Relaxed surfaces of BaV4O8 (C2/m)

Miller indices refer to the conventional cell with roughly a = 10.1 Å, b = 6.1 Å, c = 8.1 Å, beta = 127.9°. A slab's termination, or an adsorbate's site, needn't be the most stable one. Unless it was free, the lattice is the bulk crystal's, which may come from another functional.

A (001) slab (4 Ba, 32 O and 16 V atoms, net moment 24 μB), relaxed in r2SCAN+U:
52
Lattice="5.8335 0 0 -0.2309 10.2338 0 0 0 28.4861" pbc="T T F"
Ba 0.045 0.151 8.339
O 5.746 3.298 9.982
O 2.862 3.387 10.034
O 1.332 6.015 9.973
O 4.4 0.802 10.133
O 4.184 5.954 10.058
O 2.668 8.606 10.1
O 5.635 8.649 10.082
O 1.363 0.808 10.204
V 4.381 2.639 10.908
V 2.797 5.118 10.928
V 1.326 7.669 10.905
V -0.105 5.133 11.012
V 1.436 2.562 11.147
V 4.202 7.672 11.095
V 2.907 0.044 11.244
V 5.537 10.209 11.462
O 1.411 4.345 12.01
O 4.263 4.252 12.013
O 2.697 6.803 12.021
O -0.079 6.899 12.014
O 2.991 1.762 12.12
O 5.759 1.756 12.179
O 1.242 9.337 12.218
O 4.206 9.356 12.272
Ba 1.375 7.541 14.243
Ba 4.285 2.748 14.258
O 1.46 0.925 16.238
O 4.423 0.947 16.285
O -0.097 8.53 16.321
O 2.674 8.518 16.38
O 5.742 3.381 16.486
O 2.968 3.479 16.477
O 4.256 5.937 16.483
O 1.405 6.032 16.483
V 0.123 0.074 17.042
V 2.989 0.003 17.263
V 1.459 2.611 17.412
V 4.224 7.72 17.351
V -0.061 5.148 17.484
V 4.332 2.613 17.596
V 2.873 5.168 17.568
V 1.281 7.643 17.593
O 4.3 9.473 18.301
O 0.023 1.635 18.421
O 2.997 1.676 18.406
O 1.484 4.325 18.438
O 1.261 9.477 18.37
O 4.334 4.269 18.522
O 2.8 6.895 18.467
O -0.088 6.978 18.512
Ba -0.213 10.14 20.165

A (001) slab with CO added as an adsorbate (4 Ba, 1 C, 33 O and 16 V atoms, net moment 24 μB), relaxed in r2SCAN+U with the first 17 atoms held:
54
Lattice="5.8335 0 0 -0.2309 10.2338 0 0 0 28.4861" pbc="T T F"
Ba 0.122 0.129 7.101
O 5.749 3.277 8.687
O 1.358 5.982 8.705
O 2.864 3.326 8.795
O 4.206 5.92 8.79
O 5.63 8.62 8.846
O 4.429 0.748 8.889
O 2.685 8.57 8.862
O 1.39 0.776 8.979
V 4.419 2.604 9.643
V 1.33 7.634 9.649
V -0.075 5.104 9.734
V 2.828 5.084 9.658
V 1.431 2.526 9.895
V 4.212 7.632 9.863
V 2.936 0.01 10.014
V 5.514 10.165 10.222
O 4.3 4.219 10.74
O 1.43 4.297 10.737
O 2.709 6.753 10.762
O -0.058 6.856 10.761
O 3.006 1.719 10.858
O 5.752 1.733 10.925
O 1.266 9.312 10.95
O 4.206 9.294 11.071
Ba 4.244 2.729 12.987
Ba 1.424 7.554 12.996
O 1.455 0.984 14.912
O 4.391 0.97 15.036
O -0.09 8.545 15.07
O 2.656 8.563 15.136
O 5.718 3.432 15.206
O 2.954 3.534 15.211
O 4.227 5.992 15.249
O 1.363 6.067 15.245
V 0.145 0.112 15.77
V 2.951 0.038 15.975
V 1.449 2.653 16.097
V 4.23 7.761 16.108
V -0.1 5.176 16.236
V 4.328 2.644 16.323
V 2.834 5.199 16.32
V 1.241 7.679 16.354
O 4.273 9.516 17.012
O 0.034 1.675 17.124
O 2.973 1.72 17.118
O 1.233 9.536 17.103
O 1.451 4.358 17.189
O 2.797 6.952 17.196
O 4.305 4.295 17.277
O -0.087 6.993 17.3
Ba 5.541 10.211 18.907
C -0.066 3.104 19.904
O 0.012 4.207 20.098

A (001) slab (4 Ba, 32 O and 16 V atoms, net moment 24 μB), relaxed in r2SCAN+U with the first 17 atoms held:
52
Lattice="5.8335 0 0 -0.2309 10.2338 0 0 0 28.4861" pbc="T T F"
Ba 0.122 0.129 7.101
O 5.749 3.277 8.687
O 1.358 5.982 8.705
O 2.864 3.326 8.795
O 4.206 5.92 8.79
O 5.63 8.62 8.846
O 4.429 0.748 8.889
O 2.685 8.57 8.862
O 1.39 0.776 8.979
V 4.419 2.604 9.643
V 1.33 7.634 9.649
V -0.075 5.104 9.734
V 2.828 5.084 9.658
V 1.431 2.526 9.895
V 4.212 7.632 9.863
V 2.936 0.01 10.014
V 5.514 10.165 10.222
O 4.3 4.219 10.74
O 1.43 4.296 10.737
O 2.709 6.753 10.762
O -0.059 6.856 10.761
O 3.006 1.719 10.858
O 5.752 1.733 10.925
O 1.266 9.312 10.95
O 4.205 9.294 11.071
Ba 4.243 2.732 12.99
Ba 1.424 7.552 12.994
O 1.456 0.988 14.915
O 4.391 0.97 15.037
O -0.091 8.547 15.064
O 2.655 8.565 15.131
O 5.718 3.429 15.214
O 2.952 3.531 15.216
O 4.229 5.989 15.246
O 1.361 6.066 15.243
V 0.145 0.114 15.765
V 2.952 0.039 15.972
V 1.448 2.653 16.109
V 4.228 7.758 16.099
V -0.099 5.176 16.242
V 4.328 2.646 16.331
V 2.834 5.198 16.321
V 1.24 7.677 16.347
O 4.273 9.511 17.009
O 0.031 1.669 17.134
O 2.974 1.715 17.122
O 1.232 9.535 17.1
O 1.454 4.361 17.187
O 2.796 6.954 17.191
O 4.302 4.299 17.274
O -0.089 7 17.297
Ba 5.542 10.19 18.884

A (001) slab with H2O added as an adsorbate (4 Ba, 2 H, 33 O and 16 V atoms, net moment 24 μB), relaxed in r2SCAN+U with the first 17 atoms held:
55
Lattice="5.8335 0 0 -0.2309 10.2338 0 0 0 28.4861" pbc="T T F"
Ba 0.122 0.129 7.101
O 5.749 3.277 8.687
O 1.358 5.982 8.705
O 2.864 3.326 8.795
O 4.206 5.92 8.79
O 5.63 8.62 8.846
O 4.429 0.748 8.889
O 2.685 8.57 8.862
O 1.39 0.776 8.979
V 4.419 2.604 9.643
V 1.33 7.634 9.649
V -0.075 5.104 9.734
V 2.828 5.084 9.658
V 1.431 2.526 9.895
V 4.212 7.632 9.863
V 2.936 0.01 10.014
V 5.514 10.165 10.222
O 4.3 4.219 10.74
O 1.43 4.297 10.737
O 2.709 6.754 10.762
O -0.06 6.856 10.761
O 3.007 1.72 10.859
O 5.752 1.733 10.924
O 1.266 9.31 10.95
O 4.206 9.295 11.071
Ba 4.258 2.728 12.984
Ba 1.405 7.548 12.997
O 1.443 0.986 14.901
O 4.381 0.965 15.021
O -0.098 8.548 15.058
O 2.642 8.539 15.141
O -0.049 3.534 15.208
O 2.964 3.537 15.224
O 1.307 6.046 15.269
O 4.239 5.992 15.257
V 0.138 0.117 15.775
V 2.947 0.048 15.972
V 1.471 2.654 16.096
V 4.239 7.77 16.113
V 4.38 2.632 16.28
V 5.684 5.138 16.308
V 2.796 5.227 16.303
V 1.235 7.711 16.345
O 4.279 9.517 17.001
O 0.043 1.678 17.111
O 2.904 1.695 17.146
O 1.21 9.528 17.088
O 1.443 4.376 17.2
O 2.791 6.966 17.182
O 4.34 4.416 17.293
O -0.085 6.944 17.27
H 2.798 1.331 18.541
Ba 5.769 0.027 18.977
O 2.745 1.058 19.555
H 2.747 1.916 19.992

A (001) slab with H2O added as an adsorbate (4 Ba, 2 H, 33 O and 16 V atoms, net moment 24 μB), relaxed in r2SCAN+U with the first 17 atoms held:
55
Lattice="5.8335 0 0 -0.2309 10.2338 0 0 0 28.4861" pbc="T T F"
Ba 0.122 0.129 7.101
O 5.749 3.277 8.687
O 1.358 5.982 8.705
O 2.864 3.326 8.795
O 4.206 5.92 8.79
O 5.63 8.62 8.846
O 4.429 0.748 8.889
O 2.685 8.57 8.862
O 1.39 0.776 8.979
V 4.419 2.604 9.643
V 1.33 7.634 9.649
V -0.075 5.104 9.734
V 2.828 5.084 9.658
V 1.431 2.526 9.895
V 4.212 7.632 9.863
V 2.936 0.01 10.014
V 5.514 10.165 10.222
O 4.299 4.219 10.739
O 1.431 4.296 10.737
O 2.71 6.754 10.762
O -0.058 6.857 10.762
O 3.005 1.719 10.857
O 5.751 1.733 10.924
O 1.266 9.313 10.951
O 4.205 9.295 11.072
Ba 4.231 2.727 12.981
Ba 1.437 7.564 13.005
O 1.505 1.036 14.931
O 4.416 1.008 15.044
O -0.05 8.571 15.079
O 2.692 8.591 15.139
O -0.07 3.486 15.183
O 2.999 3.571 15.215
O 4.268 6.026 15.264
O 1.377 6.096 15.267
V 0.18 0.132 15.797
V 2.984 0.068 15.963
V 1.5 2.676 16.103
V 4.267 7.8 16.124
V 4.422 2.705 16.284
V -0.079 5.19 16.271
V 2.863 5.241 16.321
V 1.268 7.717 16.371
O 4.319 9.561 17.004
O 0.077 1.723 17.13
O 3.004 1.752 17.127
O 1.279 9.568 17.104
O 1.487 4.377 17.187
O 2.832 6.988 17.197
O 4.331 4.348 17.292
O -0.052 7.011 17.307
H 2.886 1.37 18.552
Ba 5.813 0.06 18.983
O 2.833 1.117 19.557
H 2.833 1.984 19.976

A (001) slab (4 Ba, 32 O and 16 V atoms, net moment 24 μB), relaxed in r2SCAN+U with the first 17 atoms held:
52
Lattice="5.8335 0 0 -0.2309 10.2338 0 0 0 28.4861" pbc="T T F"
Ba 0.122 0.129 7.101
O 5.749 3.277 8.687
O 1.358 5.982 8.705
O 2.864 3.326 8.795
O 4.206 5.92 8.79
O 5.63 8.62 8.846
O 4.429 0.748 8.889
O 2.685 8.57 8.862
O 1.39 0.776 8.979
V 4.419 2.604 9.643
V 1.33 7.634 9.649
V -0.075 5.104 9.734
V 2.828 5.084 9.658
V 1.431 2.526 9.895
V 4.212 7.632 9.863
V 2.936 0.01 10.014
V 5.514 10.165 10.222
O 4.3 4.219 10.74
O 1.43 4.297 10.738
O 2.709 6.753 10.762
O -0.06 6.855 10.76
O 3.008 1.72 10.859
O 5.752 1.733 10.924
O 1.266 9.31 10.95
O 4.206 9.294 11.07
Ba 4.259 2.738 12.989
Ba 1.402 7.538 12.99
O 1.427 0.972 14.893
O 4.368 0.947 15.01
O -0.125 8.538 15.044
O 2.613 8.53 15.139
O -0.064 3.506 15.226
O 2.941 3.525 15.224
O 4.213 5.974 15.246
O 1.288 6.027 15.259
V 0.122 0.111 15.737
V 2.931 0.055 15.989
V 1.468 2.638 16.129
V 4.213 7.747 16.09
V 4.341 2.611 16.299
V 5.665 5.12 16.298
V 2.777 5.205 16.308
V 1.221 7.69 16.322
O 4.25 9.492 17.002
O 0.022 1.647 17.107
O 2.891 1.684 17.139
O 1.185 9.511 17.085
O 1.418 4.371 17.206
O 2.77 6.953 17.178
O 4.314 4.403 17.293
O -0.107 6.943 17.257
Ba 5.516 10.199 18.873
